Relaxed point defects in La3BiO7 (Cmcm)

Each is one defect in a periodic cell, named by the atoms that it adds and removes. Nearby atoms may have rearranged, and its site needn't be the most stable one. Unless it was free, the lattice is the bulk crystal's, which may come from another functional.

O in place of one Bi atom (Bi5La18O43, charge +1, atomic moments summing to 1.7 μB), loosely relaxed in r2SCAN:
66
Lattice="3.9279 -5.6015 -7.9964 3.9279 5.6015 -7.9964 7.8558 0 7.9964" pbc="T T T"
La 7.818 0.021 -12.014
La 6.01 -2.996 -10.072
O 7.836 -1.53 -9.973
O 11.804 0.757 -9.988
O 7.871 1.433 -10.007
La 5.741 2.622 -10.044
O 10.265 -1.4 -8.232
O 5.625 -1.11 -8.172
O 6.201 4.176 -8.173
O 4.849 -0.003 -7.968
La 8.103 -0.01 -8.012
Bi 11.851 -0.009 -7.983
O 6.22 -4.172 -7.836
O 5.641 1.097 -7.839
O 10.262 1.371 -7.759
O 7.813 1.529 -6.054
O 3.943 -4.111 -6.004
La 9.925 -2.624 -5.974
O 7.876 -1.43 -6.002
O 11.802 -0.76 -5.976
La 9.678 2.956 -5.993
O 3.898 4.105 -6.007
La 5.776 -2.638 -5.942
O 3.922 -1.061 -5.878
La 5.985 2.975 -5.94
O 10.117 1.358 -4.295
O 13.42 1.38 -4.299
O 6.283 -4.209 -4.196
O 9.403 -4.198 -4.187
O 2.357 1.375 -4.232
O 5.459 1.373 -4.246
Bi 3.925 -0.077 -4.048
La 7.841 0.004 -4.012
Bi 11.775 0.062 -3.962
Bi 7.841 5.591 -3.994
O 10.226 -1.386 -3.767
O 13.342 -1.395 -3.797
O 6.262 4.198 -3.799
O 9.396 4.187 -3.781
O 2.261 -1.371 -3.722
O 5.584 -1.37 -3.699
La 9.703 -2.984 -2.08
O 11.773 1.011 -2.124
O 11.784 -4.126 -1.998
La 6.015 -2.964 -1.994
O 3.889 0.742 -2.033
O 7.798 1.429 -2.029
La 5.748 2.621 -2.024
La 9.927 2.587 -2.049
O 11.737 4.095 -1.995
O 7.911 -1.545 -1.893
O 5.414 -1.388 -0.237
O 9.457 4.147 -0.175
O 10.051 -0.477 -0.026
Bi 3.833 0 -0.017
La 7.566 0.012 0.019
La 11.769 5.591 0.001
O 9.974 0.853 0.091
O 9.485 -4.17 0.165
O 5.406 1.401 0.235
La 9.941 -2.622 2.034
O 7.822 -1.449 2.01
O 3.887 -0.761 1.995
O 7.836 1.529 2.008
La 9.678 2.963 2.051
La 7.871 -0.044 4.005

O in place of one Bi atom (Bi5La18O43, charge +3), loosely relaxed in r2SCAN:
66
Lattice="3.9279 -5.6015 -7.9964 3.9279 5.6015 -7.9964 7.8558 0 7.9964" pbc="T T T"
La 7.83 0.019 -11.99
La 6.001 -3.019 -10.076
O 7.836 -1.527 -9.952
O 11.812 0.77 -9.993
O 7.879 1.444 -9.999
La 5.763 2.634 -10.027
O 10.277 -1.399 -8.232
O 5.637 -1.07 -8.194
O 6.19 4.174 -8.165
O 4.858 0.01 -7.959
La 8.145 -0.008 -8.012
Bi 11.86 -0.007 -7.987
O 6.196 -4.176 -7.835
O 5.645 1.09 -7.793
O 10.274 1.38 -7.77
O 7.809 1.526 -6.066
O 3.93 -4.091 -5.978
La 5.777 -2.653 -5.954
La 9.932 -2.632 -5.983
O 7.879 -1.459 -6.013
O 11.804 -0.755 -5.971
La 9.681 2.951 -6.002
O 3.898 4.135 -5.996
O 3.875 -1.003 -5.95
La 5.974 3.02 -5.919
O 10.126 1.365 -4.271
O 13.388 1.379 -4.25
O 6.295 -4.197 -4.207
O 9.448 -4.219 -4.193
O 2.342 1.375 -4.244
O 5.462 1.381 -4.248
Bi 3.916 -0.042 -4.049
La 7.852 -0.005 -4.016
Bi 7.851 5.599 -3.998
Bi 11.758 0.043 -3.947
O 5.546 -1.376 -3.757
O 10.209 -1.39 -3.772
O 13.33 -1.392 -3.774
O 6.26 4.218 -3.788
O 9.403 4.188 -3.796
O 2.301 -1.388 -3.741
La 9.712 -3.006 -2.085
O 11.75 0.981 -2.06
La 9.919 2.628 -2.068
O 11.777 -4.133 -2.004
La 6.012 -2.961 -2.005
O 3.883 0.75 -2.036
O 7.807 1.44 -2.008
La 5.748 2.629 -2.02
O 11.758 4.094 -2.025
O 7.912 -1.514 -1.898
O 5.394 -1.397 -0.25
O 9.48 4.155 -0.17
Bi 3.821 0.001 -0.018
La 7.504 0.009 0.005
La 11.77 5.594 -0.008
O 10.091 -0.576 0.086
O 9.998 0.722 0.056
O 9.496 -4.171 0.17
O 5.39 1.401 0.234
O 7.868 1.517 1.932
La 9.903 -2.659 2.049
O 7.806 -1.447 1.99
O 3.889 -0.764 1.994
La 9.688 3.015 2.071
La 7.858 -0.037 4

O in place of one Bi atom (Bi5La18O43, charge -1), loosely relaxed in r2SCAN:
66
Lattice="3.9279 -5.6015 -7.9964 3.9279 5.6015 -7.9964 7.8558 0 7.9964" pbc="T T T"
La 7.815 -0.026 -12.013
Bi 11.734 -0.011 -11.985
La 5.956 -3.047 -10.093
O 7.944 1.425 -10.115
O 11.755 0.789 -9.982
O 7.746 -1.532 -9.916
La 5.78 2.567 -9.918
O 5.476 -1.245 -8.262
O 10.311 -1.436 -8.236
O 4.21 -0.717 -8.186
O 6.136 4.369 -8.205
Bi 11.797 0.029 -7.971
La 7.872 0.127 -7.987
O 6.05 1.502 -7.879
O 6.311 -4.06 -7.801
O 10.189 1.387 -7.745
La 5.981 2.908 -6.071
O 3.927 -4.151 -5.995
La 9.889 -2.591 -5.988
O 7.801 -1.418 -6.025
O 11.778 -0.766 -5.975
La 9.7 2.996 -5.967
O 3.881 4.079 -6.032
La 5.749 -2.64 -5.934
O 3.889 -1.008 -5.885
O 7.91 1.534 -5.818
O 5.406 1.411 -4.263
O 6.277 -4.178 -4.218
O 9.307 -4.155 -4.203
O 2.318 1.333 -4.23
O 13.412 1.346 -4.235
O 10.248 1.421 -4.217
Bi 3.919 -0.049 -4.024
La 7.833 0.024 -3.977
Bi 11.785 0.004 -3.945
O 10.163 -1.369 -3.782
O 13.307 -1.441 -3.774
O 6.201 4.247 -3.779
O 9.39 4.226 -3.757
O 2.338 -1.417 -3.694
O 5.602 -1.332 -3.703
La 9.696 -3.006 -2.082
O 7.72 1.456 -2.1
O 11.756 -4.246 -2.044
La 6.015 -2.935 -1.978
O 3.896 0.787 -2.019
O 11.791 0.848 -2.012
La 5.717 2.67 -2.023
O 11.748 4.013 -1.969
La 9.911 2.541 -1.909
O 7.954 -1.523 -1.793
O 11.146 -1.693 -0.451
O 5.336 -1.433 -0.227
O 9.497 4.327 -0.199
Bi 3.857 0.042 0
La 7.727 0.15 0.045
La 11.74 5.556 -0.004
O 9.633 1.396 0.113
O 9.381 -4.082 0.193
O 5.473 1.394 0.221
La 9.663 2.839 1.92
O 7.883 -1.451 1.982
O 3.89 -0.766 2
La 9.943 -2.675 2.063
O 7.72 1.513 2.172
La 7.85 -0.084 4.038

O in place of one Bi atom (Bi5La18O43, charge -3), loosely relaxed in r2SCAN:
66
Lattice="3.9279 -5.6015 -7.9964 3.9279 5.6015 -7.9964 7.8558 0 7.9964" pbc="T T T"
La 7.825 0.008 -12.024
Bi 11.752 0.01 -11.99
O 7.946 1.467 -10.118
La 5.972 -2.951 -10.046
O 11.804 0.793 -9.978
O 7.803 -1.486 -9.928
La 5.759 2.586 -9.933
O 10.38 -1.474 -8.25
O 5.258 -1.654 -8.168
O 6.146 4.385 -8.197
Bi 11.8 0.038 -7.957
La 15.687 -0.002 -7.988
La 7.825 0.134 -7.987
O 6.056 1.502 -7.897
O 6.413 -4.059 -7.75
O 10.135 1.353 -7.773
La 5.986 2.897 -6.092
O 3.964 -4.139 -5.984
La 9.907 -2.58 -5.982
O 7.84 -1.385 -6.018
O 11.768 -0.753 -5.962
La 9.723 2.995 -5.978
O 3.902 4.111 -6.032
La 5.752 -2.575 -5.937
O 3.956 -0.963 -5.844
O 7.9 1.568 -5.831
O 10.209 1.417 -4.298
O 13.466 1.359 -4.275
O 6.247 -4.207 -4.197
O 9.26 -4.095 -4.234
O 2.351 1.379 -4.238
O 5.437 1.435 -4.246
Bi 3.932 -0.023 -4.023
La 7.88 0.047 -3.989
Bi 11.8 0.074 -3.926
O 13.323 -1.388 -3.776
O 10.187 -1.334 -3.776
O 6.255 4.231 -3.775
O 9.431 4.27 -3.774
O 2.297 -1.347 -3.677
O 5.624 -1.306 -3.659
O 11.776 1.051 -2.109
O 7.758 1.475 -2.114
O 11.786 -4.206 -2.031
La 6.056 -2.937 -1.989
La 9.74 -2.942 -2.028
O 3.907 0.801 -2.013
La 5.726 2.661 -2.027
La 9.939 2.593 -1.927
O 11.757 4.094 -1.944
O 7.95 -1.492 -1.805
O 11.873 -1.126 -0.726
O 10.747 -1.821 -0.156
O 5.332 -1.457 -0.242
O 9.534 4.366 -0.181
Bi 3.894 0.04 0.001
La 7.821 0.153 0.051
O 9.623 1.493 0.112
O 9.323 -4.077 0.247
O 5.55 1.368 0.214
La 9.676 2.887 1.94
La 10.004 -2.591 2.05
O 7.887 -1.42 2.002
O 3.917 -0.776 2.001
O 7.749 1.543 2.202
La 7.92 -0.058 4.052

O in place of one Bi atom (Bi5La18O43, charge -5), loosely relaxed in r2SCAN:
66
Lattice="3.9279 -5.6015 -7.9964 3.9279 5.6015 -7.9964 7.8558 0 7.9964" pbc="T T T"
La 7.896 0.011 -12.027
La 5.969 -2.98 -10.054
O 7.943 1.46 -10.079
La 5.772 2.577 -9.911
O 7.731 -1.491 -9.773
O 10.398 -1.445 -8.296
O 5.09 -1.811 -8.155
O 6.164 4.367 -8.218
Bi 11.805 0.072 -7.942
La 7.847 0.152 -7.948
O 6.037 1.472 -7.886
O 6.403 -4.082 -7.745
O 10.112 1.34 -7.711
La 5.966 2.918 -6.064
O 3.864 4.119 -6.128
O 3.97 -4.142 -5.972
O 7.849 -1.387 -5.994
O 11.776 -0.782 -5.967
La 9.743 3.019 -5.973
La 5.766 -2.619 -5.897
La 9.908 -2.627 -5.941
O 3.981 -0.973 -5.841
O 7.889 1.607 -5.815
O 10.181 1.332 -4.323
O 13.422 1.383 -4.279
O 2.465 1.458 -4.285
O 6.188 -4.16 -4.152
O 9.409 -4.115 -4.188
O 5.511 1.347 -4.249
Bi 3.945 -0.028 -4.022
La 7.86 0.068 -3.985
Bi 11.803 0.058 -3.931
O 5.823 4.142 -3.885
O 9.826 4.168 -3.907
Bi 7.832 5.531 -3.886
O 10.221 -1.365 -3.768
O 13.332 -1.392 -3.77
O 2.307 -1.328 -3.66
O 5.614 -1.323 -3.652
O 7.755 1.555 -2.154
O 11.778 1.049 -2.115
La 5.688 2.7 -2.066
O 11.782 -4.201 -2.038
La 6.057 -2.942 -1.995
La 9.737 -2.938 -2.023
O 3.906 0.802 -2.006
La 9.969 2.62 -1.994
O 7.952 -1.424 -1.868
O 11.794 4.084 -1.877
O 7.89 -4.588 -1.838
O 11.79 -1.131 -0.699
O 5.396 -1.425 -0.272
O 9.511 4.388 -0.258
O 10.589 -1.714 -0.145
La 11.766 -5.59 -0.002
Bi 3.908 0.019 0.022
La 7.838 0.174 0.01
O 9.642 1.521 0.072
O 5.546 1.377 0.229
O 9.382 -4.106 0.347
O 7.936 -1.4 1.898
La 9.676 2.908 1.886
O 3.909 -0.829 1.972
La 10.015 -2.576 2.074
O 7.783 1.536 2.153
La 7.799 -0.06 4.021

O in place of one Bi atom (Bi5La18O43, charge -7), loosely relaxed in r2SCAN:
66
Lattice="3.9279 -5.6015 -7.9964 3.9279 5.6015 -7.9964 7.8558 0 7.9964" pbc="T T T"
La 7.789 -0.02 -11.985
Bi 11.744 0.007 -11.98
O 7.907 1.508 -10.149
O 7.787 -1.465 -9.972
O 11.784 0.847 -10.019
La 5.891 -2.897 -9.931
La 5.709 2.603 -9.903
O 4.42 -1.037 -8.642
O 10.166 -1.428 -8.19
O 5.734 -1.303 -8.087
O 5.832 4.266 -8.136
La 15.654 0.018 -7.983
La 7.859 0.141 -7.983
Bi 11.787 0.074 -7.871
O 6.067 1.532 -7.891
O 6.096 -4.058 -7.79
O 9.861 1.463 -7.828
La 5.959 2.944 -6.101
La 5.705 -2.596 -5.967
La 9.886 -2.603 -6.015
La 9.672 3.003 -6.035
O 3.944 -4.163 -5.867
O 7.805 -1.417 -5.946
O 3.92 -0.934 -5.856
O 3.846 4.093 -5.924
O 11.77 -0.994 -5.824
O 7.857 1.56 -5.777
O 10.202 1.37 -4.351
O 13.364 1.378 -4.365
O 6.334 -4.13 -4.254
O 2.264 1.345 -4.32
O 5.44 1.429 -4.314
O 9.37 -4.188 -4.24
Bi 3.902 0.034 -4.026
La 7.846 0.049 -3.986
Bi 11.775 0.037 -3.93
O 10.159 -1.335 -3.687
O 13.361 -1.335 -3.674
O 9.367 4.21 -3.732
O 6.177 4.303 -3.722
O 2.353 -1.355 -3.624
O 5.565 -1.262 -3.603
O 11.802 -4.274 -2.161
O 3.837 1.038 -2.136
O 11.749 1.03 -2.108
O 7.722 1.481 -2.131
O 11.712 4.049 -2.106
La 9.763 -3.018 -2.035
La 5.694 2.715 -1.978
La 6.054 -2.92 -1.915
La 9.91 2.579 -1.902
O 8.01 -1.508 -1.815
O 11.397 -2.159 -0.257
O 5.686 -1.412 -0.151
O 9.637 4.263 -0.156
Bi 3.809 0.016 -0.066
La 7.644 0.148 0.034
O 9.694 -3.972 0.126
O 9.611 1.399 0.096
O 5.581 1.48 0.183
La 9.644 2.86 1.891
La 10.037 -2.608 1.977
O 7.924 -1.483 1.966
O 3.862 -0.842 2.059
O 7.718 1.492 2.136
La 7.911 -0.088 4.003

O in place of one Bi atom (Bi5La18O43, charge +2, atomic moments summing to 2.6 μB), loosely relaxed in r2SCAN:
66
Lattice="3.9279 -5.6015 -7.9964 3.9279 5.6015 -7.9964 7.8558 0 7.9964" pbc="T T T"
La 7.84 0.029 -11.976
La 6.006 -3.012 -10.078
O 7.845 -1.54 -9.984
O 11.813 0.734 -10.011
O 7.877 1.443 -9.996
La 5.733 2.618 -10.029
O 10.277 -1.406 -8.241
O 5.661 -1.13 -8.181
O 6.178 4.17 -8.177
O 4.896 -0.023 -8.007
La 8.127 -0.01 -8.026
Bi 11.848 -0.008 -7.988
O 6.195 -4.179 -7.842
O 5.668 1.077 -7.84
O 10.265 1.376 -7.784
O 3.934 -4.133 -5.982
La 9.933 -2.618 -6
O 7.885 -1.438 -6.007
O 11.783 -0.717 -5.96
O 7.82 1.519 -6.047
La 9.675 2.949 -6.021
O 3.896 4.116 -5.989
La 5.771 -2.652 -5.949
O 3.884 -1.074 -5.92
La 5.981 2.973 -5.943
O 2.337 1.36 -4.25
O 5.441 1.369 -4.264
O 10.105 1.374 -4.296
O 6.295 -4.208 -4.205
O 9.426 -4.223 -4.239
O 13.393 1.362 -4.233
Bi 3.911 -0.076 -4.06
La 7.858 0.015 -4.035
Bi 7.843 5.586 -4.025
Bi 11.729 0.065 -3.92
O 10.185 -1.383 -3.776
O 6.275 4.192 -3.808
O 9.412 4.198 -3.833
O 2.272 -1.389 -3.729
O 5.565 -1.373 -3.738
O 13.291 -1.381 -3.746
La 9.691 -3.051 -2.125
O 11.684 1.032 -2.073
La 9.887 2.667 -2.091
O 11.783 -4.129 -2.017
La 6.014 -2.967 -2.009
O 3.882 0.737 -2.044
O 7.813 1.416 -1.995
La 5.752 2.619 -2.039
O 11.737 4.11 -2.034
O 7.935 -1.556 -1.824
O 5.389 -1.389 -0.265
O 9.472 4.159 -0.152
Bi 3.806 -0.007 -0.035
La 7.449 0.002 -0.013
La 11.772 5.592 -0.007
O 9.49 -4.18 0.152
O 5.375 1.395 0.228
O 10.223 -0.356 0.261
O 10.151 0.892 0.293
O 7.88 1.536 1.868
O 7.837 -1.44 1.967
O 3.879 -0.772 1.972
La 9.916 -2.708 2.073
La 9.653 3.057 2.117
La 7.889 -0.046 3.992

O in place of one Bi atom (Bi5La18O43, charge -2, atomic moments summing to 0.9 μB), loosely relaxed in r2SCAN:
66
Lattice="3.9279 -5.6015 -7.9964 3.9279 5.6015 -7.9964 7.8558 0 7.9964" pbc="T T T"
La 7.809 -0.026 -12.018
Bi 11.736 -0.016 -11.984
La 5.972 -3.024 -10.092
O 7.932 1.438 -10.112
O 11.774 0.777 -9.98
O 7.765 -1.528 -9.945
La 5.742 2.56 -9.933
O 10.359 -1.473 -8.247
O 5.488 -1.315 -8.223
O 4.212 -0.756 -8.222
O 6.128 4.369 -8.206
Bi 11.803 0.026 -7.967
La 7.817 0.14 -7.983
O 6.029 1.506 -7.89
O 6.325 -4.061 -7.798
O 10.179 1.366 -7.75
La 5.971 2.892 -6.088
O 3.944 -4.158 -5.998
La 9.894 -2.581 -5.987
O 7.811 -1.41 -6.018
O 11.772 -0.758 -5.971
La 9.699 2.988 -5.972
O 3.875 4.089 -6.032
La 5.762 -2.644 -5.913
O 3.929 -1.072 -5.829
O 7.889 1.544 -5.837
O 13.436 1.347 -4.274
O 5.41 1.399 -4.266
O 10.206 1.411 -4.279
O 6.258 -4.204 -4.195
O 9.269 -4.127 -4.212
O 2.346 1.352 -4.241
Bi 3.921 -0.064 -4.021
La 7.852 0.038 -3.996
Bi 11.776 0.045 -3.941
O 10.161 -1.356 -3.78
O 13.286 -1.42 -3.757
O 6.222 4.228 -3.773
O 9.404 4.239 -3.771
O 2.284 -1.371 -3.677
O 5.618 -1.326 -3.66
O 11.768 -4.232 -2.06
La 9.697 -2.994 -2.081
O 11.768 0.933 -2.074
O 7.727 1.447 -2.109
La 6.035 -2.947 -1.97
O 3.895 0.779 -2.018
La 5.712 2.658 -2.027
O 11.736 4.04 -1.953
La 9.92 2.541 -1.921
O 7.96 -1.532 -1.751
O 11.127 -1.749 -0.4
O 5.313 -1.449 -0.237
O 9.509 4.334 -0.195
Bi 3.853 0.036 -0.002
La 11.741 5.562 -0.007
La 7.738 0.157 0.064
O 9.611 1.428 0.116
O 9.383 -4.087 0.196
O 5.478 1.382 0.227
La 9.653 2.855 1.924
O 7.887 -1.455 1.977
O 3.887 -0.767 1.999
La 9.97 -2.66 2.057
O 7.721 1.522 2.198
La 7.883 -0.094 4.035

La in place of one O atom (Bi6La19O41, charge +1), relaxed in r2SCAN:
66
Lattice="3.9279 -5.6015 -7.9964 3.9279 5.6015 -7.9964 7.8558 0 7.9964" pbc="T T T"
La 7.996 0.026 -11.962
La 6.08 -3.007 -10.086
O 7.9 -1.505 -10.14
O 7.915 1.486 -10.071
La 5.826 2.68 -10.075
O 11.787 0.822 -10.042
O 6.282 4.225 -8.271
O 5.813 -1.47 -8.221
O 10.133 -1.338 -8.214
La 7.872 -0.021 -8.053
Bi 11.734 -0.002 -8.069
La 4.054 -5.535 -7.984
Bi 4.249 0.011 -7.904
O 5.827 1.447 -7.929
O 6.26 -4.273 -7.818
O 10.37 1.529 -7.789
La 5.902 -2.706 -6.053
O 3.877 -3.893 -6.015
La 9.982 -2.626 -5.983
O 7.946 -1.477 -6.048
O 11.75 -0.588 -5.979
O 7.914 1.46 -6.023
La 6.02 2.917 -6.037
La 9.659 2.926 -5.975
O 4.031 4.309 -6.007
O 2.607 1.692 -4.385
O 6.267 -4.288 -4.304
O 9.428 -4.254 -4.231
O 5.8 1.437 -4.159
La 7.867 -0.023 -4.067
O 13.463 1.159 -4.072
O 10.355 1.509 -4.14
O 2.014 -1.41 -4.024
Bi 4.203 0.023 -4.012
Bi 7.856 5.579 -4.014
O 5.841 -1.462 -3.924
Bi 11.721 -0.032 -3.888
O 10.107 -1.355 -3.768
O 6.299 4.22 -3.799
O 13.105 -1.53 -3.69
O 9.35 4.133 -3.657
La 6.043 -3.004 -2.117
O 11.786 -4.169 -1.986
O 7.857 -1.545 -1.976
O 4.017 0.754 -2.03
O 7.839 1.365 -1.952
La 5.836 2.686 -2.035
O 11.765 0.701 -1.875
O 11.714 4.061 -1.857
La 9.766 -2.843 -1.849
La 9.917 2.492 -1.799
O 5.434 -1.439 -0.323
O 9.21 4.114 -0.255
La 7.472 -0.152 -0.218
Bi 3.906 -0.028 -0.019
O 9.548 -4.402 0.113
O 9.971 -1.419 0.103
O 5.459 1.362 0.247
O 10.436 1.671 0.432
La 9.595 -3.106 2.031
O 7.7 -1.359 2.026
O 3.946 -0.835 1.979
La 9.651 0.125 2.03
O 7.966 1.591 1.987
La 9.738 3.363 2.022
La 7.473 -0.186 4.318

La in place of one O atom (Bi6La19O41, charge +3), relaxed in r2SCAN:
66
Lattice="3.9279 -5.6015 -7.9964 3.9279 5.6015 -7.9964 7.8558 0 7.9964" pbc="T T T"
La 7.912 -0.019 -11.96
Bi 11.692 -0.021 -11.998
O 7.892 -1.519 -10.067
La 6.049 -2.939 -10.042
O 11.732 0.807 -10.033
O 7.889 1.435 -10.042
La 5.854 2.669 -10.022
O 6.325 4.246 -8.269
O 5.72 -1.463 -8.202
O 10.123 -1.336 -8.17
Bi 11.734 -0.007 -8.066
La 7.862 -0.026 -8.023
Bi 4.2 0.033 -7.901
O 5.767 1.468 -7.928
O 6.3 -4.249 -7.809
O 10.374 1.535 -7.783
O 3.892 -3.998 -6.069
La 5.869 -2.735 -6.05
O 4.001 4.256 -6.058
La 9.981 -2.632 -5.968
O 7.919 -1.49 -6.011
O 11.802 -0.594 -5.984
O 7.909 1.484 -6.029
La 6.017 2.942 -6.048
La 9.685 2.927 -5.961
O 2.871 1.565 -4.457
O 6.196 -4.266 -4.26
O 9.312 -4.222 -4.23
O 5.771 1.366 -4.189
O 10.263 1.403 -4.156
O 2.658 -1.332 -4.111
La 7.948 0.006 -4.106
O 13.395 1.301 -4.06
O 5.622 -1.411 -3.952
Bi 11.766 -0.033 -3.902
O 10.206 -1.405 -3.758
O 13.328 -1.415 -3.768
Bi 4.207 0.074 -3.837
O 6.213 4.206 -3.827
O 9.269 4.148 -3.648
La 5.986 -3.036 -2.075
O 7.8 -1.533 -2.089
O 11.785 -4.112 -1.992
O 4.007 0.841 -1.955
O 7.83 1.363 -2.005
La 5.855 2.737 -1.989
O 11.773 4.066 -1.977
La 9.721 -2.855 -1.877
O 11.78 0.693 -1.875
La 9.928 2.511 -1.877
O 5.466 -1.415 -0.315
La 7.553 -0.156 -0.328
O 9.21 4.105 -0.284
La 0.161 0.044 -0.034
Bi 3.949 -0.006 0.044
O 9.558 -4.422 0.068
O 9.88 -1.433 0.067
O 5.539 1.353 0.263
O 10.172 1.554 0.336
La 9.668 -3.148 1.942
La 9.734 3.325 1.944
O 3.948 -0.834 2.006
La 9.6 0.068 2.014
O 7.786 -1.414 2.224
O 7.989 1.593 2.354
La 7.302 -0.052 4.286

La in place of one O atom (Bi6La19O41, charge +5), relaxed in r2SCAN:
66
Lattice="3.9279 -5.6015 -7.9964 3.9279 5.6015 -7.9964 7.8558 0 7.9964" pbc="T T T"
Bi 11.714 -0.026 -11.994
La 7.933 -0.004 -11.926
La 5.875 2.706 -10.057
La 6.01 -2.965 -10.027
O 7.829 -1.514 -10.003
O 11.774 0.8 -10.037
O 7.883 1.46 -10.006
O 10.178 -1.376 -8.184
Bi 4.181 0.059 -8.199
O 6.238 4.224 -8.23
O 5.595 -1.422 -8.097
Bi 11.758 -0.017 -8.084
La 7.928 -0.003 -7.984
O 5.723 1.383 -7.899
O 6.22 -4.235 -7.815
O 10.285 1.437 -7.796
O 3.913 -4.058 -6.026
La 5.866 -2.75 -5.999
La 9.962 -2.624 -5.982
O 7.914 -1.479 -5.995
O 11.816 -0.625 -6.022
O 7.875 1.496 -6.002
La 5.972 2.935 -6.013
La 9.671 2.908 -6.003
O 3.977 4.255 -6.003
O 2.726 1.494 -4.343
O 6.233 -4.255 -4.228
O 9.372 -4.23 -4.206
O 5.688 1.365 -4.177
O 10.244 1.43 -4.206
O 2.648 -1.371 -4.114
La 7.923 0.015 -4.068
O 13.425 1.265 -4.092
Bi 11.735 -0.011 -3.997
O 5.607 -1.405 -3.906
O 10.167 -1.368 -3.78
Bi 4.17 0.056 -3.761
O 6.226 4.208 -3.797
O 13.228 -1.446 -3.736
O 9.319 4.158 -3.683
O 11.756 -4.156 -2.039
La 6.007 -3.033 -2.039
La 9.718 -2.896 -1.972
O 11.753 0.844 -2.04
O 7.819 1.406 -1.957
La 5.803 2.743 -1.985
O 11.771 4.062 -2.046
O 7.843 -1.525 -1.94
O 3.956 0.842 -1.907
La 9.891 2.577 -1.924
O 5.373 -1.403 -0.33
La 7.361 -0.068 -0.236
O 9.341 4.148 -0.234
La 0.098 0.018 -0.028
O 9.51 -4.332 0.058
O 10.484 -1.344 0.115
Bi 3.851 -0.011 0.076
O 5.428 1.364 0.299
O 10.645 1.511 0.442
La 9.738 -3.166 1.978
O 7.85 -1.424 2.004
O 3.925 -0.844 2.022
La 9.653 0.035 2.017
O 8.017 1.541 2.001
La 9.752 3.317 2.013
La 7.36 -0.076 4.247

La in place of one O atom (Bi6La19O41, charge -1), loosely relaxed in r2SCAN:
66
Lattice="3.9279 -5.6015 -7.9964 3.9279 5.6015 -7.9964 7.8558 0 7.9964" pbc="T T T"
La 8.031 0.04 -11.978
O 7.834 -1.52 -10.215
La 6.043 -3.046 -10.058
O 7.945 1.474 -10.069
La 5.87 2.656 -10.108
O 6.276 4.204 -8.273
O 5.808 -1.482 -8.228
Bi 11.757 -0.077 -8.211
O 9.849 -1.483 -8.131
La 7.931 -0.027 -8.036
Bi 4.27 0.022 -7.894
O 5.833 1.479 -7.928
O 6.277 -4.258 -7.787
O 10.219 1.492 -7.841
La 5.835 -2.686 -6.055
O 3.859 -3.97 -6.015
La 9.945 -2.574 -6.013
O 7.866 -1.465 -5.966
O 11.766 -0.588 -5.964
O 7.909 1.449 -5.982
La 6.041 2.934 -6.019
La 9.684 2.867 -6.038
O 4.056 4.24 -5.932
O 6.245 -4.271 -4.369
O 9.483 -4.299 -4.404
O 2.481 1.606 -4.32
O 2.216 -1.518 -4.11
O 13.49 1.091 -4.062
O 5.791 1.475 -4.142
O 10.379 1.554 -4.136
Bi 7.867 -5.563 -4.03
Bi 4.197 0.025 -4.039
La 7.847 0.004 -4.024
O 5.814 -1.442 -3.881
Bi 11.694 -0.04 -3.9
O 10.022 -1.301 -3.777
O 6.327 4.274 -3.723
O 12.969 -1.614 -3.615
O 9.335 4.199 -3.565
O 7.942 -4.498 -2.208
La 6.061 -2.98 -2.078
O 11.756 -4.201 -2.007
O 3.988 0.711 -2.038
La 5.765 2.702 -2
O 11.809 4.032 -2.024
O 7.857 -1.455 -1.919
O 11.764 0.711 -1.871
O 7.841 1.47 -1.893
La 9.78 -2.793 -1.831
La 9.968 2.56 -1.734
O 5.433 -1.419 -0.306
La 7.442 -0.059 -0.182
O 9.819 4.196 -0.088
O 9.596 -4.284 0.045
Bi 3.88 -0.041 -0.006
La 11.767 5.59 -0.007
O 10.055 -1.428 0.14
O 5.436 1.331 0.247
O 10.403 1.578 0.446
O 7.951 1.591 1.9
La 9.58 -3.192 2.003
O 7.71 -1.378 2.022
O 3.948 -0.87 1.992
La 9.652 0.067 2.02
La 9.723 3.335 2.07
La 7.449 -0.139 4.258

La in place of one O atom (Bi6La19O41, charge -3), loosely relaxed in r2SCAN:
66
Lattice="3.9279 -5.6015 -7.9964 3.9279 5.6015 -7.9964 7.8558 0 7.9964" pbc="T T T"
La 7.858 -0.048 -11.934
O 5.884 -1.401 -11.846
La 6.08 -2.996 -10.139
O 7.947 1.455 -10.061
O 7.931 -1.562 -9.971
O 11.771 0.848 -10.049
La 5.865 2.74 -10.029
O 5.689 -1.365 -8.309
O 10.177 -1.314 -8.237
O 6.114 4.251 -8.199
La 7.898 -0.029 -8.059
Bi 11.758 0.009 -8.059
O 5.899 -4.12 -7.95
O 5.96 1.486 -7.899
Bi 4.272 0.141 -7.832
O 10.327 1.493 -7.797
O 7.853 -1.569 -6.159
La 5.765 -2.704 -6.131
O 4.012 4.201 -6.06
La 9.961 -2.622 -6.015
O 11.785 -0.581 -5.996
O 7.957 1.375 -6.019
La 6.062 2.947 -6.042
O 3.837 -4.053 -5.947
La 9.679 2.842 -5.928
O 7.898 4.528 -5.865
O 6.332 -4.226 -4.405
O 2.466 1.565 -4.384
O 9.381 -4.338 -4.33
O 5.87 1.485 -4.162
O 2.296 -1.474 -4.093
La 7.936 -0.061 -4.065
Bi 4.238 0.063 -4.055
O 10.21 1.453 -4.099
O 13.471 1.299 -3.977
Bi 7.794 5.551 -4.011
O 5.817 -1.461 -3.901
O 9.845 -1.542 -3.869
Bi 11.749 -0.117 -3.74
O 6.178 4.29 -3.734
O 9.316 4.167 -3.555
O 11.717 -4.105 -2.111
La 6.027 -2.969 -2.09
O 4.01 0.806 -2.094
O 7.888 1.331 -2.001
La 5.864 2.65 -2.017
O 11.745 4.1 -1.989
La 9.737 -2.809 -1.869
O 7.847 -1.531 -1.901
La 9.929 2.508 -1.854
O 11.845 0.983 -1.71
O 5.498 -1.462 -0.294
O 9.306 4.183 -0.293
La 7.412 -0.086 -0.177
La 0.128 0.036 -0.03
O 9.51 -4.328 0.101
O 10.224 -1.462 0.119
Bi 3.867 0.062 0.077
O 5.796 1.504 0.123
O 10.171 1.59 0.4
La 9.641 0.035 2.021
La 9.702 3.319 2.013
La 9.614 -3.175 2.113
O 7.739 -1.426 2.074
O 7.909 1.527 2.176
La 7.386 -0.089 4.244
